Relaxed structures: I-4 ZnAl2Se4(001) on Pmc21 AlInN2(100) [wurtzite (11-20)]

2 cells of ZnAl2Se4(001) on 2 of AlInN2(100), with [110] along [01-1]; the film is strained by +4.0% and −3.1% in the plane and +0.0% along its normal. The learned potential PET-MAD placed the film on the substrate, for up to three pairs of terminations. DFT then relaxed up to 6 Å on each side of the interface, with the rest of the substrate held and the rest of the film rigid, and the same atoms of each slab alone.

The interface (40 Al, 24 In, 48 N, 32 Se and 8 Zn atoms), relaxed in r2SCAN+rVV10:
152
Lattice="5.3682 5.7621 0 -5.3682 5.7621 0 0 0 53.76" pbc="T T F"
N 1.823 2.096 6.937
N -0.86 3.668 6.935
N 1.823 7.858 6.937
N -0.86 9.431 6.935
Al 0.074 2.176 7.25
Al -2.609 3.588 7.251
Al 2.759 3.588 7.251
Al 0.074 7.938 7.25
In -0.026 4.79 8.522
In -2.71 6.738 8.521
In 2.658 6.738 8.521
In -0.026 10.552 8.522
N -0.536 1.093 8.643
N -3.219 4.671 8.644
N 2.15 4.671 8.644
N -0.536 6.856 8.643
N 1.902 2.084 10.231
N -0.781 3.679 10.23
N 1.902 7.846 10.231
N -0.781 9.441 10.23
Al 0.015 1.969 10.279
Al -2.668 3.794 10.279
Al 2.7 3.794 10.279
Al 0.015 7.731 10.279
N -0.499 1.093 11.892
N -3.183 4.669 11.892
In 0.004 4.748 11.892
N 2.185 4.669 11.892
In -2.68 6.776 11.892
In 2.688 6.776 11.892
N -0.499 6.855 11.892
In 0.004 10.511 11.892
Al 0.011 1.957 13.536
N 1.888 2.109 13.536
N -0.796 3.653 13.536
Al -2.673 3.805 13.536
Al 2.695 3.805 13.536
Al 0.011 7.719 13.536
N 1.888 7.871 13.536
N -0.796 9.415 13.536
N -0.499 1.093 15.18
N -3.183 4.669 15.18
In 0.004 4.748 15.18
N 2.185 4.669 15.18
In -2.68 6.776 15.18
In 2.688 6.776 15.18
N -0.499 6.855 15.18
In 0.004 10.511 15.18
Al 0.011 1.957 16.824
N 1.888 2.109 16.824
N -0.796 3.653 16.824
Al -2.673 3.805 16.824
Al 2.695 3.805 16.824
Al 0.011 7.719 16.824
N 1.888 7.871 16.824
N -0.796 9.415 16.824
N -0.499 1.093 18.468
N -3.183 4.669 18.468
In 0.004 4.748 18.468
N 2.185 4.669 18.468
In -2.68 6.776 18.468
In 2.688 6.776 18.468
N -0.499 6.855 18.468
In 0.004 10.511 18.468
Al 0.011 1.957 20.112
N 1.888 2.109 20.112
N -0.796 3.653 20.112
Al -2.673 3.805 20.112
Al 2.695 3.805 20.112
Al 0.011 7.719 20.112
N 1.888 7.871 20.112
N -0.796 9.415 20.112
N -0.585 1.051 21.643
N 2.19 4.706 21.707
In -0.004 4.757 21.738
N -3.195 4.674 21.764
In -2.663 6.772 21.806
In 2.604 6.817 21.823
N -0.479 6.855 21.758
In 0 10.493 21.774
Al -0.125 1.977 23.178
N 1.77 2.249 23.281
Al 2.771 3.837 23.316
N -0.846 3.671 23.419
N -0.74 9.336 23.435
Al -2.719 3.894 23.469
Al -0.031 7.605 23.507
N 1.88 7.899 23.58
N -0.453 0.98 24.746
In 0.386 4.721 24.823
N 2.408 4.731 24.88
N -0.691 6.575 24.936
N -3.242 4.947 25.011
In -0.044 10.373 25.136
In 2.837 6.787 25.189
In -3.788 7.199 25.182
Al -1.83 5.633 25.983
Se -0.471 4.255 27.506
Se 1.746 7.588 27.459
Se -0.862 10.547 27.61
Se -3.028 7.137 27.657
Al 0.817 5.87 28.825
Zn -1.991 2.852 28.903
Al -4.601 5.8 28.967
Zn -1.734 8.805 28.993
Se 2.15 4.502 30.327
Se -0.572 1.473 30.361
Se -3.177 4.47 30.371
Se -0.562 7.185 30.369
Al 0.797 2.991 31.616
Al 0.798 8.73 31.626
Se -0.622 4.412 32.917
Se -3.152 7.308 32.917
Se 2.216 7.308 32.917
Se -0.622 10.174 32.917
Zn -4.571 5.859 34.321
Zn 0.797 5.859 34.321
Al -1.888 2.98 34.366
Al -1.888 8.742 34.366
Se -0.515 1.59 35.777
Se -3.259 4.368 35.777
Se 2.109 4.368 35.777
Se -0.515 7.352 35.777
Al -1.887 5.861 37.053
Al 3.481 5.861 37.053
Se -0.468 4.427 38.343
Se -3.306 7.293 38.343
Se 2.062 7.293 38.343
Se -0.468 10.189 38.343
Zn -1.887 2.978 39.747
Zn -1.887 8.74 39.747
Al -4.572 5.861 39.792
Al 0.796 5.861 39.792
Se -0.575 1.487 41.203
Se -3.199 4.471 41.203
Se 2.169 4.471 41.203
Se -0.575 7.249 41.203
Al 0.797 8.743 42.375
Al 0.793 2.982 42.505
Se -0.687 4.456 43.677
Se -3.09 7.27 43.674
Se 2.12 7.389 43.922
Se -0.517 10.088 43.926
Al -1.902 3.201 45.32
Al 3.483 5.858 45.264
Al -1.869 8.52 45.32
Zn 0.386 5.84 45.368
Zn -4.15 5.888 45.379
Se -0.553 1.544 46.488
Se 2.147 4.408 46.483
Se -0.656 7.312 46.848
Se -3.118 4.399 46.852

The strained slab of I-4 ZnAl2Se4(001) alone (16 Al, 32 Se and 8 Zn atoms), relaxed in r2SCAN+rVV10:
56
Lattice="5.3682 5.7621 0 -5.3682 5.7621 0 0 0 33.6" pbc="T T F"
Se -2.76 7.164 7.054
Se -0.598 10.534 7.1
Se -0.543 4.34 7.186
Se 1.599 7.301 7.173
Al -0.585 8.31 7.811
Zn 1.23 3.01 8.113
Zn -2.093 2.887 8.44
Al -4.319 5.767 8.458
Al 0.655 5.755 8.734
Se -0.403 1.497 9.823
Se 2.202 4.417 9.963
Se -3.12 4.438 10.059
Se -0.684 7.331 10.057
Al 0.808 2.994 11.301
Al 0.804 8.758 11.307
Se -0.625 4.413 12.598
Se -3.155 7.31 12.598
Se 2.213 7.31 12.598
Se -0.625 10.175 12.598
Al -1.89 2.981 14.047
Zn -4.574 5.861 14.003
Zn 0.794 5.861 14.003
Al -1.89 8.743 14.047
Se -0.518 1.592 15.458
Se -3.262 4.369 15.458
Se 2.107 4.369 15.458
Se -0.518 7.354 15.458
Al -1.89 5.862 16.734
Al 3.478 5.862 16.734
Se -0.471 4.429 18.025
Se -3.309 7.294 18.025
Se 2.059 7.294 18.025
Se -0.471 10.191 18.025
Zn -1.89 2.98 19.429
Zn -1.89 8.742 19.429
Al -4.574 5.862 19.474
Al 0.794 5.862 19.474
Se -0.578 1.488 20.885
Se -3.202 4.473 20.885
Se 2.166 4.473 20.885
Se -0.578 7.25 20.885
Al 0.794 8.744 22.056
Al 0.79 2.983 22.187
Se -0.69 4.457 23.359
Se -3.093 7.271 23.356
Se 2.117 7.391 23.604
Se -0.52 10.089 23.607
Al 3.48 5.86 24.945
Al -1.905 3.203 25.002
Zn 0.384 5.841 25.049
Al -1.872 8.522 25.001
Zn -4.153 5.889 25.061
Se -0.556 1.546 26.169
Se 2.145 4.409 26.165
Se -3.12 4.401 26.533
Se -0.659 7.313 26.53

The interface (40 Al, 24 In, 48 N, 32 Se and 8 Zn atoms), relaxed in r2SCAN+rVV10:
152
Lattice="5.3682 5.7621 0 -5.3682 5.7621 0 0 0 53.76" pbc="T T F"
N -0.557 1.071 7.151
N -3.243 4.695 7.153
N 2.125 4.695 7.153
In 0.07 4.851 7.19
In -2.613 6.677 7.192
In 2.756 6.677 7.192
N -0.557 6.833 7.151
In 0.07 10.613 7.19
Al -0.011 1.952 8.712
N 1.869 2.113 8.696
N -0.814 3.653 8.695
Al -2.695 3.813 8.712
Al 2.674 3.813 8.712
Al -0.011 7.714 8.712
N 1.869 7.875 8.696
N -0.813 9.415 8.695
N -0.51 1.095 10.379
N -3.193 4.669 10.38
N 2.176 4.669 10.38
In -0.009 4.753 10.376
In -2.694 6.772 10.375
In 2.675 6.772 10.375
N -0.51 6.857 10.379
In -0.009 10.515 10.376
Al 0.011 1.957 12.011
N 1.888 2.109 12.011
N -0.796 3.653 12.011
Al -2.673 3.805 12.011
Al 2.695 3.805 12.011
Al 0.011 7.719 12.011
N 1.888 7.871 12.011
N -0.796 9.415 12.011
N -0.499 1.093 13.655
N -3.183 4.669 13.655
In 0.004 4.748 13.655
N 2.185 4.669 13.655
In -2.68 6.776 13.655
In 2.688 6.776 13.655
N -0.499 6.855 13.655
In 0.004 10.511 13.655
Al 0.011 1.957 15.299
N 1.888 2.109 15.299
N -0.796 3.653 15.299
Al -2.673 3.805 15.299
Al 2.695 3.805 15.299
Al 0.011 7.719 15.299
N 1.888 7.871 15.299
N -0.796 9.415 15.299
N -0.499 1.093 16.943
N -3.183 4.669 16.943
In 0.004 4.748 16.943
N 2.185 4.669 16.943
In -2.68 6.776 16.943
In 2.688 6.776 16.943
N -0.499 6.855 16.943
In 0.004 10.511 16.943
Al 0.011 1.957 18.587
N 1.888 2.109 18.587
N -0.796 3.653 18.587
Al -2.673 3.805 18.587
Al 2.695 3.805 18.587
Al 0.011 7.719 18.587
N 1.888 7.871 18.587
N -0.796 9.415 18.587
N -0.499 1.093 20.231
N -3.183 4.669 20.231
In 0.004 4.748 20.231
N 2.185 4.669 20.231
In -2.68 6.776 20.231
In 2.688 6.776 20.231
N -0.499 6.855 20.231
In 0.004 10.511 20.231
Al 0.023 1.976 21.844
Al 0.001 7.728 21.844
N 1.905 2.082 21.897
N -0.783 3.673 21.886
Al -2.662 3.8 21.864
Al 2.697 3.79 21.858
N 1.891 7.86 21.903
N -0.789 9.432 21.877
N -0.518 1.105 23.471
N -3.2 4.633 23.515
N 2.153 4.673 23.494
In 2.7 6.733 23.519
N -0.529 6.834 23.462
In -0.025 4.75 23.605
In -2.714 6.734 23.608
In -0.001 10.557 23.556
Al 0.077 2.109 24.947
Al -0.039 7.891 24.896
Al 2.767 3.646 24.964
Al -2.633 3.711 25.058
N -0.816 9.471 25.121
N 1.855 2.099 25.193
N -0.845 3.64 25.195
N 1.815 7.798 25.213
Al 1.933 6.974 26.815
Se -3.582 4.721 27.215
Se -0.952 1.389 27.338
Se 2.042 4.566 27.327
Se -0.513 7.232 27.367
Zn 0.47 3.022 28.542
Al -2.009 5.781 28.616
Zn 0.743 8.88 28.704
Al 3.482 5.655 28.915
Se -3.393 7.287 29.946
Se -0.67 4.467 30.142
Se 1.998 7.167 30.155
Se -0.525 10.153 30.344
Al -1.992 2.901 31.411
Al -2.039 8.613 31.411
Se -0.586 1.453 32.716
Se -3.424 4.318 32.716
Se 1.944 4.318 32.716
Se -0.586 7.215 32.716
Zn -2.005 5.766 34.121
Zn 3.364 5.766 34.121
Al 0.679 2.886 34.165
Al 0.679 8.649 34.165
Se -0.693 4.274 35.576
Se -3.317 7.259 35.576
Se 2.052 7.259 35.576
Se -0.693 10.037 35.576
Al -4.689 5.767 36.852
Al 0.679 5.767 36.852
Se -0.74 1.437 38.143
Se -3.27 4.334 38.143
Se 2.098 4.334 38.143
Se -0.74 7.199 38.143
Zn 0.679 2.885 39.547
Zn 0.679 8.647 39.547
Al -2.005 5.767 39.592
Al 3.363 5.767 39.592
Se -0.632 4.378 41.003
Se -3.377 7.155 41.003
Se 1.992 7.155 41.003
Se -0.632 10.14 41.003
Al -2.005 2.887 42.175
Al -2.009 8.651 42.305
Se 1.879 4.363 43.477
Se -0.524 7.176 43.474
Se -0.682 1.534 43.722
Se -3.319 4.232 43.725
Al 0.664 3.108 45.12
Al -4.687 5.765 45.063
Al 0.697 8.427 45.119
Zn 2.953 5.746 45.167
Zn -1.584 5.795 45.179
Se -3.355 7.213 46.288
Se -0.654 10.077 46.283
Se 1.91 7.218 46.648
Se -0.551 4.306 46.651
